Relaxed surfaces of SF7B (Pnma)

Miller indices refer to the conventional cell with roughly a = 9.4 Å, b = 5.6 Å, c = 8.8 Å. A slab's termination, or an adsorbate's site, needn't be the most stable one. Unless it was free, the lattice is the bulk crystal's, which may come from another functional.

A (101) slab (8 B, 56 F and 8 S atoms), relaxed in r2SCAN+rVV10:
72
Lattice="5.488 0 0 0 12.7138 0 0 0 27.048" pbc="T T F"
F 1.372 9.498 6.803
F 0.225 11.017 8.042
F 2.519 11.017 8.042
F 2.976 8.191 8.342
F 5.256 8.191 8.342
S 1.372 10.015 8.258
F 1.372 2.788 8.486
F 0.227 5.228 8.612
F 2.517 5.228 8.612
F 0.233 0.929 9.229
F 2.511 0.929 9.229
B 4.116 8.316 9.167
B 1.372 1.736 9.415
S 1.372 4.982 9.609
F 4.116 9.564 9.765
F 4.116 3.469 10.011
F 4.116 7.309 10.137
F 1.372 6.395 10.196
F 4.116 12.026 10.445
F 1.372 11.068 10.479
F 1.372 2.249 10.704
F 1.372 8.834 10.956
S 4.116 0.713 11.055
B 4.116 3.991 11.29
F 2.974 4.797 11.48
F 5.258 4.797 11.48
B 1.372 10.103 11.512
F 2.972 0.452 12.051
F 5.26 0.452 12.051
F 4.116 2.955 12.242
F 0.23 10.275 12.311
F 2.514 10.275 12.311
S 4.116 8.39 12.483
F 2.971 7.39 12.697
F 5.261 7.39 12.697
F 1.372 2.893 13.153
F 4.116 8.959 13.895
F 0.227 4.462 14.351
F 2.517 4.462 14.351
S 1.372 3.462 14.565
F 2.974 1.577 14.737
F 5.258 1.577 14.737
F 1.372 8.897 14.805
F 0.228 11.4 14.997
F 2.516 11.4 14.997
B 4.116 1.75 15.536
F 0.23 7.055 15.568
F 2.514 7.055 15.568
B 1.372 7.861 15.758
S 1.372 11.139 15.993
F 4.116 3.018 16.092
F 4.116 9.603 16.344
F 4.116 0.784 16.569
F 1.372 12.54 16.603
F 1.372 4.543 16.911
F 4.116 5.458 16.852
F 1.372 8.383 17.037
F 1.372 2.289 17.283
S 4.116 6.87 17.439
B 4.116 10.116 17.633
F 2.977 10.923 17.819
F 5.255 10.923 17.819
B 1.372 3.536 17.881
F 2.971 6.624 18.436
F 5.261 6.624 18.436
F 4.116 9.064 18.562
F 0.232 3.661 18.706
F 2.512 3.661 18.706
S 4.116 1.838 18.79
F 2.969 0.835 19.006
F 5.263 0.835 19.006
F 4.116 2.354 20.245

A (001) slab (8 B, 56 F and 8 S atoms), relaxed in r2SCAN+rVV10:
72
Lattice="5.488 0 0 0 9.1411 0 0 0 31.6282" pbc="T T F"
F 4.116 1.982 6.737
F 0.235 3.928 7.062
F 2.509 3.928 7.062
B 1.372 4.404 7.751
F 1.372 5.8 7.783
S 4.116 2.577 8.156
F 2.973 1.677 8.679
F 5.259 1.677 8.679
F 1.372 3.898 9.041
F 4.116 5.263 9.352
F 0.228 7.489 9.606
F 2.516 7.489 9.606
S 1.372 6.615 10.151
F 4.116 3.327 10.571
B 4.116 4.733 10.629
F 1.372 2.634 11.227
F 2.974 5.171 11.331
F 5.258 5.171 11.331
F 2.973 0.594 11.427
F 5.259 0.594 11.427
F 1.372 7.209 11.558
B 4.116 0.149 12.12
F 4.116 7.885 12.17
S 1.372 2.052 12.636
F 0.226 2.921 13.175
F 2.518 2.921 13.175
F 4.116 0.669 13.404
F 1.372 8.467 13.799
F 2.97 6.212 14.033
F 5.262 6.212 14.033
S 4.116 7.08 14.574
F 1.372 1.249 15.037
B 1.372 8.985 15.083
F 4.116 1.926 15.645
F 0.229 8.539 15.775
F 2.515 8.539 15.775
F 0.229 3.969 15.853
F 2.515 3.969 15.853
F 4.116 6.496 15.983
B 1.372 4.414 16.545
F 1.372 5.82 16.591
S 4.116 2.51 17.055
F 2.97 1.641 17.596
F 5.262 1.641 17.596
F 1.372 3.896 17.829
F 4.116 5.239 18.224
F 0.226 7.492 18.453
F 2.518 7.492 18.453
S 1.372 6.622 18.993
F 4.116 3.314 19.458
B 4.116 4.72 19.508
F 1.372 2.639 20.07
F 2.973 5.165 20.201
F 5.259 5.165 20.201
F 2.974 0.601 20.297
F 5.258 0.601 20.297
F 1.372 7.204 20.402
B 4.116 0.162 20.999
F 4.116 7.898 21.057
S 1.372 2.045 21.477
F 0.228 2.919 22.022
F 2.516 2.919 22.022
F 4.116 0.692 22.277
F 1.372 8.468 22.587
F 2.973 6.248 22.949
F 5.259 6.248 22.949
S 4.116 7.147 23.472
F 1.372 1.229 23.845
B 1.372 8.975 23.877
F 0.235 8.498 24.566
F 2.509 8.498 24.566
F 4.116 6.553 24.891

A (102) slab (12 B, 84 F and 12 S atoms), relaxed in r2SCAN+rVV10 with the first 59 atoms held:
108
Lattice="5.488 0 0 0 20.3056 0 0 0 28.6738" pbc="T T F"
B 1.372 11.028 11.344
F 1.372 19.177 11.305
F 4.116 8.395 11.609
F 0.226 14.628 11.733
F 2.518 14.628 11.733
B 1.372 6.278 12.019
F 2.97 3.326 12.288
F 5.262 3.326 12.288
S 4.116 4.344 12.395
F 2.973 17.431 12.386
F 5.259 17.431 12.386
F 4.116 12.494 12.497
S 4.116 9.532 12.626
S 1.372 14.08 12.596
F 1.372 11.117 12.726
F 0.229 6.18 12.837
F 2.515 6.18 12.837
S 1.372 19.268 12.828
F 0.226 20.286 12.935
F 2.518 20.286 12.935
B 4.116 17.334 13.204
F 2.97 8.983 13.49
F 5.262 8.983 13.49
F 1.372 15.217 13.614
F 4.116 4.434 13.918
B 4.116 12.583 13.879
F 4.116 16.09 13.861
F 4.116 18.361 14.132
F 2.973 13.285 14.31
F 5.259 13.285 14.31
F 4.116 11.296 14.445
F 1.372 4.086 14.756
F 0.229 2.097 14.891
F 2.515 2.097 14.891
F 1.372 17.326 15.069
B 1.372 2.798 15.322
F 1.372 10.947 15.283
F 1.372 19.597 15.34
F 4.116 0.165 15.587
F 0.226 6.398 15.711
F 2.518 6.398 15.711
B 1.372 18.353 15.997
F 2.97 15.401 16.266
F 5.262 15.401 16.266
F 2.973 9.201 16.364
F 5.259 9.201 16.364
S 4.116 16.419 16.373
F 4.116 4.264 16.475
S 4.116 1.302 16.604
S 1.372 5.85 16.574
F 1.372 2.887 16.704
S 1.372 11.038 16.806
F 0.229 18.256 16.814
F 2.515 18.256 16.814
F 0.226 12.055 16.912
F 2.518 12.055 16.912
B 4.116 9.103 17.182
F 2.97 0.753 17.468
F 5.262 0.753 17.468
F 1.372 0.198 6.84
F 0.235 18.505 7.023
F 2.509 18.505 7.023
F 1.372 7.16 7.348
B 1.372 19.241 7.429
F 4.116 16.621 7.586
F 0.227 2.529 7.73
F 2.517 2.529 7.73
F 2.975 5.438 8.397
F 5.257 5.438 8.397
F 4.116 0.413 8.484
S 1.372 1.985 8.6
S 4.116 17.784 8.595
F 1.372 19.356 8.81
S 1.372 7.199 8.889
F 0.225 8.218 8.999
F 2.519 8.218 8.999
B 4.116 5.296 9.219
F 2.973 17.206 9.462
F 5.259 17.206 9.462
F 1.372 3.136 9.605
F 4.116 4.036 9.823
B 4.116 0.503 9.863
F 4.116 6.293 10.179
F 2.975 1.205 10.302
F 5.257 1.205 10.302
F 4.116 19.519 10.432
F 1.372 12.328 10.801
F 0.231 10.325 10.917
F 2.513 10.325 10.917
F 1.372 5.251 11.088
F 1.372 7.519 11.351
F 1.372 6.986 17.59
F 4.116 7.867 17.847
B 4.116 4.34 17.861
F 4.116 16.483 17.908
F 4.116 10.142 18.101
F 2.974 5.043 18.287
F 5.258 5.043 18.287
F 4.116 3.039 18.394
F 1.372 9.084 18.978
F 1.372 11.346 19.273
B 1.372 10.101 19.919
F 2.971 7.218 20.248
F 5.261 7.218 20.248
S 4.116 8.247 20.33
F 0.234 9.978 20.742
F 2.51 9.978 20.742
F 4.116 8.33 21.868

A (201) slab (12 B, 84 F and 12 S atoms), relaxed in r2SCAN+rVV10 with the first 64 atoms held:
108
Lattice="5.488 0 0 0 19.8969 0 0 0 29.5819" pbc="T T F"
F 1.372 5.057 11.483
F 2.97 16.066 11.592
F 5.262 16.066 11.592
F 4.116 9.926 11.686
F 1.372 18.712 11.849
S 1.372 7.559 11.88
F 1.372 11.64 11.911
F 1.372 9.079 12.012
B 1.372 13.019 12.038
F 0.226 0.68 12.488
F 2.518 0.68 12.488
B 1.372 4.367 12.708
F 0.229 3.547 12.784
F 2.515 3.547 12.784
F 4.116 6.231 12.751
F 0.229 13.431 12.75
F 2.515 13.431 12.75
S 1.372 19.698 13.013
S 4.116 11.696 13.498
F 2.973 7.951 13.728
F 5.259 7.951 13.728
F 1.372 5.266 13.76
B 4.116 7.131 13.803
F 2.973 17.964 13.761
F 5.259 17.964 13.761
F 2.97 10.818 14.023
F 5.262 10.818 14.023
F 4.116 2.418 14.499
B 4.116 18.376 14.474
S 4.116 3.938 14.632
F 4.116 19.755 14.6
F 4.116 12.682 14.663
F 1.372 1.571 14.825
F 0.226 15.329 14.919
F 2.518 15.329 14.919
F 4.116 6.44 15.029
F 1.372 12.906 15.542
F 2.97 4.017 15.652
F 5.262 4.017 15.652
F 4.116 17.775 15.746
F 1.372 6.664 15.908
S 1.372 15.408 15.939
F 1.372 19.489 15.971
B 1.372 0.97 16.097
F 1.372 16.928 16.071
F 0.226 8.528 16.547
F 2.518 8.528 16.547
F 0.229 1.382 16.81
F 2.515 1.382 16.81
F 0.229 11.395 16.843
F 2.515 11.395 16.843
B 1.372 12.215 16.768
F 4.116 14.08 16.811
S 1.372 7.65 17.072
S 4.116 19.545 17.558
F 2.973 5.916 17.821
F 5.259 5.916 17.821
F 1.372 13.115 17.82
F 2.973 15.8 17.787
F 5.259 15.8 17.787
B 4.116 14.98 17.863
F 2.97 18.667 18.083
F 5.262 18.667 18.083
F 4.116 10.267 18.559
F 0.228 19.496 6.822
F 2.516 19.496 6.822
F 1.372 17.153 7.457
F 1.372 10.877 7.815
F 1.372 1.209 7.942
S 1.372 19.566 7.86
F 0.225 12.725 8.472
F 2.519 12.725 8.472
F 0.233 15.612 8.737
F 2.511 15.612 8.737
B 1.372 16.432 8.668
F 4.116 18.218 8.655
S 1.372 11.851 9.012
F 2.977 0.078 9.571
F 5.255 0.078 9.571
F 2.975 10.16 9.697
F 5.257 10.16 9.697
F 1.372 17.325 9.73
B 4.116 19.143 9.68
B 4.116 10.551 10.434
F 4.116 14.468 10.436
F 4.116 11.927 10.578
S 4.116 15.989 10.57
F 1.372 13.608 10.756
F 0.227 7.487 10.855
F 2.517 7.487 10.855
F 4.116 18.508 10.925
B 4.116 6.333 18.514
F 4.116 7.718 18.636
F 4.116 0.622 18.749
S 4.116 11.794 18.677
F 1.372 9.405 18.951
F 4.116 14.267 19.075
F 2.971 11.872 19.7
F 5.261 11.872 19.7
F 4.116 5.769 19.817
F 1.372 7.369 20
B 1.372 8.739 20.178
F 0.232 9.118 20.928
F 2.512 9.118 20.928
S 4.116 7.43 21.532
F 2.97 6.536 22.058
F 5.262 6.536 22.058
F 4.116 8.357 22.772

A (100) slab (8 B, 56 F and 8 S atoms), relaxed in r2SCAN+rVV10:
72
Lattice="5.488 0 0 0 8.8364 0 0 0 33.1588" pbc="T T F"
F 0.227 0.445 6.819
F 2.517 0.445 6.819
F 1.372 2.387 7.076
S 1.372 0.979 7.712
F 1.372 7.509 8.442
F 4.116 0.155 9.029
F 2.977 2.136 9.043
F 5.255 2.136 9.043
B 4.116 1.443 9.524
B 1.372 7.405 9.853
F 0.233 6.706 10.279
F 2.511 6.706 10.279
F 1.372 8.683 10.396
F 4.116 1.447 10.919
F 0.226 3.996 11.365
F 2.518 3.996 11.365
F 1.372 2.048 11.644
S 4.116 7.835 11.744
S 1.372 3.457 12.233
F 4.116 6.417 12.304
F 2.972 8.366 12.624
F 5.26 8.366 12.624
F 1.372 5.844 13.036
F 4.116 4.218 13.623
F 2.974 2.241 13.688
F 5.258 2.241 13.688
B 4.116 2.932 14.136
B 1.372 5.892 14.443
F 0.229 6.585 14.887
F 2.515 6.585 14.887
F 1.372 4.609 14.962
F 4.116 2.976 15.542
F 0.226 0.426 15.942
F 2.518 0.426 15.942
F 1.372 2.377 16.228
S 4.116 5.385 16.348
S 1.372 0.967 16.811
F 4.116 6.795 16.931
F 2.97 4.845 17.217
F 5.262 4.845 17.217
F 1.372 7.394 17.616
F 4.116 0.191 18.197
F 2.973 2.166 18.272
F 5.259 2.166 18.272
B 4.116 1.474 18.716
B 1.372 7.35 19.022
F 0.23 6.659 19.471
F 2.514 6.659 19.471
F 1.372 8.636 19.536
F 4.116 1.426 20.123
F 0.228 3.947 20.535
F 2.516 3.947 20.535
F 1.372 1.999 20.855
S 4.116 7.875 20.926
S 1.372 3.417 21.415
F 4.116 6.466 21.515
F 2.97 8.414 21.793
F 5.262 8.414 21.793
F 1.372 5.865 22.24
F 4.116 4.265 22.763
F 2.977 2.288 22.88
F 5.255 2.288 22.88
B 4.116 2.987 23.306
B 1.372 5.862 23.635
F 1.372 4.573 24.13
F 0.233 6.554 24.115
F 2.511 6.554 24.115
F 4.116 3.09 24.717
S 4.116 5.397 25.446
F 4.116 6.805 26.083
F 2.971 4.863 26.339
F 5.261 4.863 26.339
